Relaxed structures from a DFT study of interstitial H near the interface of amorphous HfO2 on amorphous SiO2

They can include metastable forms and reference structures, such as a clean host or a free molecule. Learned potentials proposed many of the starting structures, and made any amorphous part.

A periodic cell (HHf40O150Si35, charge +1), relaxed in r2SCAN:
226
Lattice="11 0 0 0 11 0 0 0 24.3671" pbc="T T T"
O 7.044 3.701 0.078
Hf 8.039 7.369 0.133
Si 8.004 2.386 0.183
Hf 3.298 10.758 0.239
O 0.798 8.696 0.523
O 1.198 3.285 0.569
O 7.037 1.266 0.931
Hf 4.338 7.601 0.906
O 9.317 2.817 1.08
Hf 10.61 4.641 1.145
O 6.25 8.025 1.226
O 1.6 0.266 1.288
Hf 10.804 10.333 1.302
O 9.053 8.729 1.391
O 8.722 5.849 1.481
Hf 7.274 10.098 1.476
O 3.978 0.888 1.876
O 3.415 9.275 1.89
O 9.052 0.156 1.975
Hf 2.228 2.115 2.066
O 0.659 5.898 2.292
O 4.195 3.378 2.5
O 3.451 6.705 2.485
Hf 5.67 1.956 2.673
O 5.839 10.793 2.921
O 0.208 1.535 2.966
O 7.389 3.022 2.972
O 0.214 9.13 2.98
Hf 9.259 1.904 3.092
O 9.828 4.151 3.23
Hf 7.902 4.982 3.182
Hf 1.652 7.649 3.222
O 7.556 9.145 3.294
O 1.619 3.541 3.415
Hf 9.349 8.287 3.405
Hf 3.728 10.469 3.506
O 5.972 5.497 3.624
Hf 3.991 5.065 3.658
O 2.566 1.03 3.935
Hf 0.397 5.013 4.332
O 8.344 6.668 4.324
O 8.185 0.607 4.351
O 10.923 7.117 4.417
O 2.755 8.776 4.491
O 5.378 1.691 4.615
O 2.201 6.006 4.617
Hf 6.688 10.11 4.838
Hf 1.122 2.011 4.969
O 9.99 2.35 5.187
O 4.696 10.189 5.227
O 3.895 3.888 5.333
O 9.273 9.1 5.306
O 7.633 4.424 5.438
O 6.16 8.186 5.449
O 0.284 0.19 5.64
O 4.49 6.298 5.581
Hf 6.55 6.228 5.664
O 1.276 3.888 5.836
O 10.182 5.308 6.038
Hf 9.204 0.375 6.065
Hf 4.141 8.371 6.128
Hf 9.826 7.316 6.217
Hf 4.46 2.183 6.304
O 2.438 1.632 6.609
Hf 9.066 3.64 6.559
Hf 2.771 5.165 6.583
O 7.305 10.662 6.697
O 8.046 6.789 7.061
O 0.468 8.074 7.111
O 8.381 1.849 7.164
Hf 0.849 10.119 7.177
O 2.785 9.684 7.349
O 4.881 0.564 7.545
O 3.204 7.009 7.498
O 5.934 2.887 7.559
O 9.84 10.343 7.741
O 3.439 3.691 7.949
O 5.088 8.748 7.916
O 1.265 5.535 8.03
O 0.045 3.042 8.059
O 5.846 5.727 8.07
Hf 6.776 0.971 8.226
Hf 1.862 2.249 8.483
O 8.823 4.25 8.497
O 0.953 0.446 8.678
Hf 1.652 7.453 8.754
Hf 4.029 10.318 8.931
Hf 7.812 6.05 8.954
Hf 5.17 4.002 9.163
Hf 10.848 4.643 9.23
O 9.815 6.516 9.236
Hf 4.872 7.328 9.329
O 3.375 1.327 9.531
O 8.436 1.114 9.639
O 0.416 8.966 9.6
O 6.077 10.463 9.615
O 3.174 8.459 9.678
Hf 10.12 10.793 9.711
O 6.913 7.599 9.788
O 5.963 2.232 10.042
O 3.839 5.68 9.957
O 6.892 4.628 10.195
O 1.498 3.589 10.31
Hf 8.023 2.916 10.547
O 1.085 6.323 10.501
O 9.047 9.277 10.63
O 9.889 3.714 10.889
Hf 10.396 7.699 10.892
Hf 7.043 9.341 10.995
O 10.86 0.935 11.094
O 5.106 8.283 11.286
O 3.87 10.534 11.265
Hf 4.198 1.558 11.403
O 4.162 3.706 11.369
Hf 2.504 5.17 11.486
Hf 0.322 2.624 11.879
O 8.954 6.64 11.867
H 4.828 4.001 12.013
Si 4.165 9.247 12.207
O 7.37 10.87 12.168
O 2.395 1.854 12.326
O 7.864 2.438 12.41
O 0.34 7.901 12.58
O 5.462 1.538 12.888
Si 7.038 1.18 13.037
O 1.054 4.383 12.969
O 3.487 5.952 13.011
O 7.252 8.198 12.972
O 2.908 8.665 13.027
Si 8.383 7.039 13.304
O 5.208 9.722 13.389
Si 1.86 1.421 13.839
O 0.343 1.934 13.757
O 1.969 10.849 13.988
O 7.699 5.832 14.123
Si 0.043 7.621 14.134
O 9.665 4.17 14.247
Si 6.172 8.676 14.153
O 9.435 7.777 14.299
Si 0.254 4.582 14.431
Si 4.321 6.064 14.39
O 5.373 7.315 14.439
Si 2.292 9.344 14.385
O 7.463 0.933 14.573
O 5.056 4.614 14.569
O 0.443 6.162 14.66
O 2.816 2.164 14.881
O 0.945 8.671 14.952
Si 8.408 4.756 15.121
O 7.058 9.402 15.29
O 3.393 9.302 15.561
O 7.224 3.797 15.707
Si 7.685 10.866 15.748
O 0.724 3.893 15.807
O 3.467 6.296 15.759
Si 5.61 3.908 15.942
O 4.96 2.451 16.25
O 9.236 10.913 16.235
Si 3.41 2.003 16.378
O 9.12 5.462 16.384
O 0.328 1.448 16.84
O 3.102 0.519 16.903
Si 3.374 9.947 17.044
O 6.865 0.293 17.063
Si 0.913 2.961 17.113
O 5.087 4.827 17.188
Si 4.214 6.209 17.209
Si 10.031 0.663 17.445
O 2.519 2.941 17.356
O 5.326 7.358 17.451
O 4.797 9.846 17.71
Si 8.942 5.725 17.963
O 2.381 9.088 17.981
O 9.172 1.812 18.233
O 7.629 6.561 18.216
Si 6.193 10.387 18.2
O 3.11 6.484 18.36
O 0.178 3.484 18.464
O 10.213 6.553 18.495
Si 6.455 7.537 18.599
O 7.038 9.05 18.555
O 10.394 10.576 18.591
O 8.724 4.34 18.754
Si 9.706 3.11 19.06
Si 2.607 7.884 19.053
O 5.985 0.278 19.508
O 1.219 7.601 19.759
Si 10.675 7.229 19.88
O 5.913 7.133 20.075
Si 9.904 10.204 20.096
O 3.65 8.387 20.203
O 9.87 8.596 20.225
O 8.436 10.783 20.433
Si 7.031 0.528 20.694
O 9.691 2.88 20.677
O 7.218 2.116 20.806
O 10.464 6.164 21.092
Si 4.73 7.565 21.095
O 10.936 10.892 21.148
Si 8.376 2.872 21.633
O 3.945 6.288 21.708
O 7.828 4.342 22.013
O 6.346 10.989 22.045
O 5.411 8.508 22.248
Si 0.438 0.334 22.608
O 0.995 1.874 22.596
Si 10.664 6.586 22.646
O 1.042 7.505 22.589
O 5.21 4.227 22.666
O 2.6 4.118 22.782
Si 3.885 5.147 22.873
O 1.742 10.288 22.95
O 8.561 2.063 23.047
Si 6.13 9.744 23.014
Si 6.696 4.637 23.145
O 9.429 7.463 23.144
Si 1.967 2.813 23.514
Si 1.607 8.671 23.516
O 6.773 6.171 23.562
O 10.783 5.348 23.697
O 10.437 0.016 23.808
O 7.503 9.355 23.793
O 3.195 8.614 23.851
O 3.082 1.804 24.133
O 3.939 5.921 24.286
O 5.256 10.274 24.296

A periodic cell (HHf40O150Si35, net moment 1 μB), relaxed in r2SCAN:
226
Lattice="11 0 0 0 11 0 0 0 24.3671" pbc="T T T"
O 7.043 3.703 0.075
Si 7.995 2.381 0.189
Hf 8.051 7.36 0.16
Hf 3.332 10.77 0.218
O 1.222 3.272 0.564
O 0.825 8.742 0.588
O 7.019 1.268 0.923
Hf 4.345 7.607 0.901
O 9.311 2.806 1.082
Hf 10.608 4.613 1.155
O 6.258 8.016 1.227
O 1.658 0.278 1.266
O 9.049 8.724 1.405
Hf 10.832 10.419 1.397
O 8.73 5.837 1.499
Hf 7.266 10.091 1.478
O 3.999 0.901 1.865
O 3.46 9.289 1.871
O 9.008 0.152 1.979
Hf 2.245 2.11 2.067
O 0.664 5.87 2.282
O 4.166 3.385 2.518
O 3.455 6.712 2.471
Hf 5.66 1.962 2.695
O 0.162 1.382 2.899
O 5.844 10.8 2.928
O 7.381 3.02 2.975
O 0.206 9.143 3.01
Hf 9.241 1.885 3.108
O 9.825 4.124 3.231
Hf 7.912 4.976 3.219
Hf 1.636 7.638 3.21
O 7.544 9.133 3.299
O 1.516 3.457 3.406
Hf 9.341 8.283 3.41
Hf 3.735 10.462 3.497
O 5.989 5.506 3.635
Hf 4.019 5.094 3.674
O 2.55 1.012 3.915
Hf 0.397 4.988 4.331
O 8.358 6.667 4.338
O 8.179 0.593 4.363
O 10.928 7.104 4.401
O 2.759 8.764 4.458
O 5.359 1.697 4.627
O 2.202 5.982 4.584
Hf 6.681 10.094 4.848
Hf 1.127 1.97 4.992
O 10.008 2.314 5.165
O 4.692 10.178 5.217
O 3.886 3.885 5.316
O 9.28 9.095 5.309
O 7.657 4.423 5.445
O 6.156 8.167 5.445
O 4.488 6.286 5.574
O 0.296 0.152 5.682
Hf 6.551 6.218 5.708
O 1.282 3.873 5.82
O 10.19 5.297 6.029
Hf 9.211 0.329 6.073
Hf 4.128 8.367 6.126
Hf 9.84 7.301 6.214
Hf 4.458 2.201 6.337
O 2.433 1.637 6.609
Hf 9.101 3.608 6.572
Hf 2.762 5.154 6.583
O 7.307 10.638 6.697
O 8.385 1.824 7.148
O 8.062 6.801 7.063
O 0.472 8.032 7.13
Hf 0.838 10.072 7.233
O 2.788 9.716 7.338
O 3.15 7.024 7.439
O 4.895 0.556 7.527
O 5.928 2.883 7.583
O 9.811 10.303 7.76
O 3.433 3.684 7.93
O 5.09 8.734 7.89
O 0.008 3.039 7.996
O 1.265 5.498 8.031
O 5.842 5.767 8.055
Hf 6.777 0.969 8.22
Hf 1.835 2.241 8.496
O 8.81 4.244 8.475
O 0.898 0.456 8.691
Hf 1.68 7.404 8.798
Hf 7.802 6.034 8.943
Hf 4.033 10.333 8.939
Hf 5.121 4 9.225
Hf 10.829 4.621 9.228
O 9.798 6.489 9.259
Hf 4.911 7.362 9.336
O 3.338 1.27 9.491
O 8.441 1.107 9.64
O 0.432 8.933 9.586
O 6.103 10.438 9.584
O 3.193 8.481 9.659
Hf 10.1 10.789 9.731
O 6.945 7.588 9.814
O 3.797 5.78 9.908
O 5.973 2.194 10.04
O 6.888 4.613 10.169
O 1.396 3.528 10.264
O 1.079 6.265 10.504
Hf 7.985 2.897 10.567
O 9.065 9.259 10.654
O 9.846 3.696 10.886
Hf 10.417 7.668 10.9
O 4.002 3.636 11.001
Hf 7.059 9.351 10.993
O 10.834 0.897 11.142
O 5.129 8.329 11.287
O 3.893 10.578 11.254
Hf 4.202 1.662 11.379
Hf 2.597 5.058 11.441
Hf 0.28 2.612 11.886
O 8.991 6.635 11.926
H 5.975 5.727 12.094
Si 4.185 9.303 12.2
O 7.344 10.889 12.161
O 2.377 1.884 12.328
O 7.851 2.436 12.434
O 0.363 7.936 12.578
O 5.429 1.561 12.902
Si 6.995 1.188 13.045
O 1.035 4.353 12.958
O 3.466 5.908 13.003
O 7.271 8.218 12.991
O 2.936 8.69 13.019
Si 8.407 7.069 13.345
O 5.218 9.747 13.405
Si 1.858 1.433 13.834
O 0.331 1.916 13.772
O 1.991 10.863 14.004
Si 0.07 7.635 14.127
O 7.723 5.886 14.203
Si 6.164 8.677 14.153
O 9.652 4.17 14.254
O 9.467 7.826 14.32
Si 0.249 4.58 14.408
Si 4.319 6.047 14.362
O 5.354 7.317 14.41
Si 2.323 9.354 14.381
O 7.434 0.919 14.579
O 5.069 4.619 14.596
O 0.435 6.162 14.636
O 2.806 2.182 14.886
O 0.99 8.661 14.957
Si 8.419 4.763 15.151
O 7.038 9.388 15.315
O 3.417 9.315 15.57
O 7.229 3.813 15.745
O 3.468 6.298 15.739
O 0.715 3.901 15.799
Si 7.654 10.861 15.758
Si 5.61 3.921 15.963
O 4.95 2.468 16.276
O 9.2 10.915 16.269
Si 3.398 2.019 16.379
O 9.162 5.43 16.42
O 0.299 1.459 16.846
O 3.096 0.532 16.904
O 6.818 0.299 17.062
Si 0.893 2.973 17.104
Si 3.361 9.96 17.05
O 5.08 4.843 17.209
Si 4.208 6.224 17.189
O 2.496 2.945 17.363
O 5.323 7.375 17.428
Si 10.007 0.677 17.461
O 4.759 9.853 17.772
Si 8.947 5.733 17.983
O 2.353 9.104 17.977
O 9.146 1.831 18.244
O 7.634 6.585 18.183
Si 6.169 10.398 18.214
O 3.103 6.509 18.34
O 0.155 3.501 18.456
O 10.211 6.564 18.525
Si 6.45 7.547 18.578
O 7.025 9.063 18.556
O 10.389 10.606 18.619
O 8.71 4.364 18.8
Si 2.603 7.901 19.046
Si 9.692 3.124 19.07
O 5.98 0.295 19.521
O 1.227 7.612 19.777
Si 10.684 7.241 19.904
O 5.909 7.129 20.051
Si 9.9 10.218 20.12
O 3.656 8.398 20.19
O 9.876 8.608 20.242
O 8.425 10.784 20.441
Si 7.027 0.538 20.706
O 9.694 2.879 20.686
O 7.218 2.125 20.815
O 10.485 6.173 21.114
Si 4.733 7.569 21.078
O 10.91 10.899 21.193
Si 8.38 2.877 21.643
O 3.947 6.293 21.691
O 7.838 4.349 22.018
O 6.347 10.994 22.055
O 5.423 8.51 22.228
Si 0.432 0.341 22.649
O 0.997 1.879 22.6
O 1.037 7.512 22.646
O 5.217 4.239 22.654
Si 10.67 6.582 22.674
O 2.606 4.123 22.769
Si 3.889 5.154 22.861
Si 6.152 9.732 23.011
O 1.736 10.292 22.963
O 8.559 2.062 23.051
Si 6.701 4.646 23.148
O 9.429 7.454 23.158
Si 1.987 2.812 23.505
O 6.777 6.177 23.566
Si 1.601 8.689 23.564
O 10.779 5.329 23.705
O 3.202 8.624 23.845
O 7.521 9.34 23.785
O 10.454 0.044 23.871
O 3.122 1.803 24.084
O 3.939 5.93 24.271
O 5.285 10.254 24.3

A periodic cell (HHf40O150Si35, net moment 1 μB), relaxed in r2SCAN:
226
Lattice="11 0 0 0 11 0 0 0 24.3671" pbc="T T T"
O 7.049 3.714 0.051
Si 7.992 2.389 0.174
Hf 8.046 7.366 0.156
Hf 3.346 10.778 0.213
O 1.221 3.279 0.556
O 0.865 8.742 0.633
O 7.017 1.281 0.909
Hf 4.344 7.602 0.898
O 9.308 2.811 1.069
Hf 10.597 4.608 1.15
O 6.256 8.019 1.205
O 1.671 0.29 1.264
O 9.049 8.731 1.392
Hf 10.84 10.448 1.421
O 8.717 5.848 1.498
Hf 7.266 10.109 1.464
O 3.496 9.308 1.844
O 4.005 0.916 1.857
O 8.999 0.163 1.966
Hf 2.256 2.126 2.06
O 0.655 5.869 2.27
O 4.147 3.392 2.517
O 3.439 6.719 2.463
Hf 5.653 1.972 2.707
O 0.144 1.356 2.886
O 5.842 10.818 2.923
O 7.373 3.032 2.964
O 0.182 9.161 3.02
Hf 9.227 1.893 3.103
O 9.812 4.13 3.22
Hf 7.901 4.987 3.223
Hf 1.602 7.641 3.179
O 7.529 9.139 3.275
O 1.488 3.454 3.396
Hf 9.32 8.287 3.392
Hf 3.726 10.469 3.483
O 5.975 5.505 3.636
Hf 4.002 5.104 3.675
O 2.544 1.023 3.902
O 8.169 0.602 4.344
Hf 0.382 4.99 4.326
O 8.347 6.676 4.336
O 10.909 7.107 4.38
O 2.74 8.773 4.409
O 5.353 1.72 4.635
O 2.181 5.988 4.575
Hf 6.664 10.088 4.833
Hf 1.119 1.967 4.984
O 10.006 2.324 5.149
O 4.676 10.176 5.2
O 3.856 3.889 5.31
O 9.253 9.11 5.29
O 7.658 4.431 5.448
O 6.13 8.156 5.394
O 4.465 6.278 5.57
O 0.295 0.154 5.7
Hf 6.53 6.222 5.714
O 1.261 3.872 5.815
Hf 9.209 0.322 6.05
O 10.182 5.312 6.026
Hf 4.082 8.355 6.087
Hf 9.818 7.316 6.194
Hf 4.454 2.221 6.354
O 2.418 1.644 6.608
Hf 9.106 3.616 6.577
Hf 2.739 5.154 6.579
O 7.295 10.649 6.666
O 8.391 1.831 7.114
O 8.046 6.823 7.056
O 0.432 8.05 7.125
O 2.765 9.691 7.315
Hf 0.829 10.088 7.272
O 3.102 7.026 7.415
O 4.885 0.592 7.508
O 5.917 2.926 7.619
O 5.091 8.712 7.807
O 9.774 10.322 7.764
O 3.417 3.687 7.938
O 10.99 3.061 8.001
O 1.242 5.491 8.035
O 5.836 5.771 8.042
Hf 6.777 0.992 8.168
Hf 1.807 2.247 8.472
O 8.788 4.242 8.499
O 0.845 0.492 8.714
Hf 1.639 7.408 8.782
Hf 7.774 6.041 8.924
Hf 4.13 10.216 8.914
Hf 5.096 4.056 9.238
Hf 10.816 4.642 9.246
O 9.775 6.5 9.262
Hf 4.893 7.417 9.357
O 3.295 1.239 9.51
O 6.237 10.514 9.498
O 8.448 1.202 9.627
O 0.383 8.955 9.573
O 3.129 8.456 9.662
Hf 10.04 10.818 9.734
O 6.94 7.595 9.821
O 3.795 5.77 9.922
O 5.931 2.21 10.102
O 6.86 4.643 10.191
O 1.391 3.527 10.264
O 1.047 6.268 10.503
Hf 7.975 2.944 10.564
O 9.004 9.299 10.683
O 9.843 3.694 10.915
Hf 10.373 7.704 10.889
Hf 6.958 9.337 10.931
O 3.969 3.622 11.033
O 10.783 0.879 11.19
Hf 4.184 1.632 11.228
O 4.063 10.543 11.286
Hf 2.593 5.086 11.44
O 5.115 8.203 11.441
Hf 0.3 2.6 11.864
O 8.97 6.641 11.917
O 7.148 10.939 12.12
O 2.405 1.805 12.307
Si 4.211 9.263 12.269
O 7.812 2.461 12.456
O 0.333 7.948 12.571
O 1.055 4.34 12.946
O 3.496 5.903 13.013
O 7.28 8.241 13.021
O 2.901 8.717 13.035
Si 7.05 1.19 13.079
O 5.403 1.629 13.092
Si 8.395 7.069 13.338
O 5.191 9.734 13.517
Si 1.878 1.419 13.819
O 0.371 1.955 13.779
H 5.023 2.003 13.902
Si 0.057 7.617 14.116
O 1.939 10.86 14.079
O 7.719 5.862 14.176
Si 6.183 8.66 14.192
O 9.664 4.156 14.262
O 9.459 7.792 14.335
Si 0.265 4.561 14.391
Si 4.334 6.038 14.376
Si 2.288 9.346 14.408
O 5.386 7.29 14.454
O 7.482 0.887 14.594
O 5.085 4.601 14.613
O 0.448 6.144 14.609
O 2.91 2.147 14.831
O 0.962 8.636 14.97
Si 8.437 4.776 15.146
O 7.073 9.366 15.354
O 3.383 9.29 15.594
O 7.253 3.826 15.768
O 0.744 3.895 15.787
O 3.479 6.275 15.754
Si 7.702 10.826 15.787
Si 5.64 3.941 15.994
O 4.992 2.459 16.234
O 9.25 10.898 16.276
Si 3.429 2.013 16.363
O 9.177 5.466 16.404
O 0.344 1.454 16.843
O 3.128 0.537 16.902
O 6.866 0.292 17.079
Si 0.922 2.974 17.094
Si 3.37 9.958 17.058
O 5.079 4.829 17.24
Si 4.21 6.222 17.207
O 2.533 2.956 17.324
O 5.337 7.359 17.444
Si 10.054 0.672 17.465
O 4.791 9.848 17.732
Si 8.974 5.744 17.975
O 2.367 9.131 18.012
O 9.188 1.832 18.23
O 7.652 6.578 18.197
Si 6.188 10.388 18.218
O 3.101 6.52 18.347
O 0.196 3.498 18.452
O 10.237 6.572 18.523
Si 6.464 7.533 18.596
O 7.032 9.052 18.573
O 10.434 10.608 18.628
O 8.747 4.361 18.769
Si 9.726 3.126 19.061
Si 2.613 7.913 19.065
O 5.979 0.294 19.514
O 1.24 7.626 19.798
Si 10.696 7.247 19.91
O 5.921 7.111 20.065
Si 9.915 10.22 20.122
O 3.682 8.405 20.191
O 9.879 8.611 20.235
O 8.435 10.793 20.404
Si 7.04 0.546 20.689
O 9.712 2.887 20.676
O 7.237 2.132 20.785
O 10.494 6.178 21.114
Si 4.747 7.569 21.089
O 10.91 10.895 21.207
Si 8.39 2.884 21.628
O 3.945 6.303 21.695
O 6.37 0.003 22.04
O 7.841 4.355 21.992
O 5.439 8.522 22.222
O 0.997 1.875 22.601
O 5.221 4.243 22.631
Si 0.435 0.337 22.664
Si 10.664 6.587 22.679
O 1.029 7.518 22.67
O 2.605 4.125 22.756
Si 3.891 5.152 22.857
O 8.562 2.068 23.035
Si 6.165 9.747 23.002
O 1.737 10.287 22.978
Si 6.705 4.654 23.125
O 9.422 7.462 23.148
Si 1.988 2.815 23.5
O 6.78 6.186 23.539
Si 1.609 8.687 23.589
O 10.763 5.328 23.701
O 3.216 8.618 23.834
O 7.53 9.352 23.777
O 10.457 0.038 23.882
O 3.128 1.813 24.076
O 3.945 5.917 24.271
O 5.297 10.282 24.28

A periodic cell (HHf40O150Si35, net moment 1 μB), relaxed in r2SCAN:
226
Lattice="11 0 0 0 11 0 0 0 24.3671" pbc="T T T"
O 7.042 3.667 0.063
Hf 8.021 7.356 0.133
Si 8.018 2.363 0.175
Hf 3.269 10.736 0.277
O 0.784 8.64 0.472
O 1.19 3.297 0.576
O 7.07 1.228 0.922
Hf 4.314 7.579 0.946
O 9.324 2.804 1.064
Hf 10.588 4.648 1.152
O 6.231 8.015 1.224
Hf 10.797 10.248 1.245
O 1.543 0.259 1.305
O 8.696 5.824 1.44
O 9.044 8.709 1.394
Hf 7.303 10.091 1.498
O 3.965 0.858 1.884
O 3.405 9.267 1.897
O 9.121 0.152 1.995
Hf 2.263 2.14 2.08
O 0.639 5.901 2.29
O 4.272 3.332 2.429
O 3.422 6.683 2.513
Hf 5.699 1.915 2.671
O 5.835 10.77 2.908
O 0.269 1.779 2.977
O 7.407 2.988 2.955
O 0.222 9.096 2.963
Hf 9.281 1.926 3.102
O 9.811 4.158 3.209
Hf 7.878 4.966 3.159
Hf 1.637 7.6 3.288
O 7.566 9.15 3.305
O 1.926 3.713 3.39
Hf 9.358 8.286 3.439
Hf 3.686 10.474 3.531
Hf 3.898 4.962 3.625
O 5.934 5.453 3.591
O 2.544 1.049 3.929
O 8.176 0.595 4.338
Hf 0.451 4.948 4.33
O 8.305 6.66 4.278
O 10.883 7.103 4.449
O 2.737 8.798 4.516
O 5.387 1.673 4.617
O 2.211 6.036 4.684
Hf 6.676 10.131 4.837
Hf 1.083 2.102 4.961
O 9.903 2.302 5.212
O 4.683 10.208 5.235
O 9.274 9.08 5.335
O 3.988 3.928 5.372
O 7.604 4.418 5.406
O 6.166 8.215 5.443
O 0.27 0.225 5.62
Hf 6.532 6.243 5.582
O 4.5 6.353 5.608
O 1.392 3.898 5.916
Hf 9.189 0.389 6.068
O 10.193 5.268 6.068
Hf 4.149 8.388 6.143
Hf 9.844 7.283 6.24
Hf 4.473 2.185 6.31
Hf 9.023 3.649 6.539
O 2.476 1.625 6.614
Hf 2.809 5.199 6.604
O 7.291 10.672 6.702
O 8.025 6.748 7.032
O 0.469 8.099 7.125
Hf 0.852 10.154 7.139
O 8.373 1.849 7.198
O 2.78 9.687 7.365
O 4.885 0.572 7.562
O 5.943 2.888 7.59
O 3.229 7.038 7.55
O 9.854 10.358 7.742
O 5.094 8.774 7.93
O 3.456 3.706 7.984
O 0.047 3.041 8.078
O 1.272 5.57 8.054
O 5.814 5.727 8.125
Hf 6.779 0.973 8.241
Hf 1.878 2.265 8.441
O 8.814 4.249 8.499
O 0.967 0.451 8.666
Hf 1.651 7.488 8.764
Hf 7.79 6.043 8.936
Hf 4.013 10.335 8.937
Hf 5.165 4.006 9.188
Hf 10.845 4.653 9.212
O 9.796 6.529 9.228
Hf 4.864 7.341 9.329
O 3.365 1.339 9.544
O 0.409 8.979 9.637
O 6.071 10.47 9.635
O 8.435 1.107 9.662
O 3.172 8.486 9.707
Hf 10.141 10.792 9.708
O 6.913 7.602 9.791
O 3.828 5.704 9.992
O 5.96 2.23 10.074
O 6.903 4.625 10.214
O 1.5 3.62 10.322
O 1.073 6.351 10.515
Hf 8.032 2.917 10.55
O 9.041 9.285 10.633
O 9.893 3.724 10.89
Hf 10.379 7.698 10.893
Hf 7.041 9.344 10.989
O 10.871 0.942 11.095
O 5.108 8.29 11.303
O 3.873 10.55 11.284
Hf 4.212 1.57 11.401
O 4.157 3.715 11.381
Hf 2.493 5.19 11.478
Hf 0.334 2.636 11.86
O 8.947 6.638 11.885
H 4.82 4.017 12.024
Si 4.159 9.254 12.212
O 7.355 10.855 12.198
O 2.402 1.86 12.331
O 7.872 2.429 12.417
O 0.313 7.915 12.592
O 5.461 1.548 12.908
Si 7.034 1.18 13.045
O 1.042 4.392 12.976
O 3.478 5.957 13.026
O 7.236 8.193 12.985
O 2.889 8.674 13.022
Si 8.369 7.038 13.315
O 5.184 9.719 13.416
Si 1.854 1.428 13.833
O 0.343 1.952 13.752
O 1.945 10.855 14
O 7.686 5.827 14.133
Si 0.022 7.623 14.141
Si 6.16 8.675 14.161
O 9.654 4.163 14.259
O 9.415 7.776 14.32
Si 0.244 4.582 14.428
Si 4.311 6.063 14.399
Si 2.272 9.347 14.38
O 5.366 7.312 14.467
O 7.455 0.94 14.589
O 5.047 4.612 14.581
O 0.42 6.164 14.668
O 2.811 2.158 14.887
O 0.931 8.67 14.959
Si 8.398 4.751 15.124
O 7.05 9.403 15.298
O 3.373 9.298 15.557
O 7.216 3.792 15.718
Si 7.69 10.863 15.748
O 0.722 3.901 15.81
O 3.455 6.285 15.771
Si 5.602 3.9 15.947
O 9.249 10.909 16.216
O 4.956 2.442 16.259
Si 3.404 1.994 16.38
O 9.11 5.457 16.388
O 0.332 1.45 16.831
O 3.091 0.513 16.912
Si 3.374 9.94 17.038
O 6.902 0.28 17.087
Si 0.914 2.964 17.108
O 5.079 4.817 17.198
Si 4.198 6.193 17.22
Si 10.037 0.66 17.43
O 2.518 2.938 17.359
O 5.298 7.35 17.476
O 4.813 9.851 17.672
Si 8.928 5.718 17.964
O 2.399 9.076 17.988
O 9.178 1.808 18.221
O 7.602 6.536 18.213
Si 6.2 10.372 18.203
O 3.09 6.459 18.369
O 0.179 3.482 18.462
O 10.189 6.56 18.492
Si 6.437 7.516 18.616
O 7.024 9.026 18.574
O 10.401 10.569 18.572
O 8.723 4.331 18.755
Si 9.707 3.103 19.055
Si 2.603 7.867 19.058
O 5.979 0.259 19.512
O 1.204 7.597 19.745
Si 10.66 7.229 19.878
O 5.903 7.101 20.089
Si 9.915 10.208 20.081
O 3.646 8.363 20.209
O 9.865 8.602 20.218
O 8.447 10.791 20.409
Si 7.036 0.519 20.689
O 9.693 2.868 20.67
O 7.219 2.108 20.79
O 10.437 6.162 21.083
Si 4.726 7.549 21.113
O 10.96 10.895 21.117
Si 8.376 2.859 21.627
O 3.938 6.279 21.732
O 7.824 4.327 22.003
O 6.369 10.98 22.043
O 5.415 8.51 22.238
O 1.037 7.491 22.542
Si 0.445 0.313 22.595
O 0.994 1.856 22.606
Si 10.651 6.58 22.642
O 5.205 4.211 22.663
O 2.599 4.098 22.788
Si 3.882 5.128 22.893
O 1.748 10.264 22.936
O 8.566 2.044 23.032
Si 6.117 9.748 23.023
Si 6.693 4.616 23.143
O 9.418 7.462 23.142
Si 1.953 2.804 23.536
O 6.769 6.152 23.547
Si 1.618 8.639 23.483
O 10.779 5.343 23.682
O 7.484 9.354 23.81
O 10.418 10.967 23.761
O 3.195 8.576 23.854
O 3.061 1.794 24.164
O 3.942 5.895 24.309
O 5.216 10.292 24.265
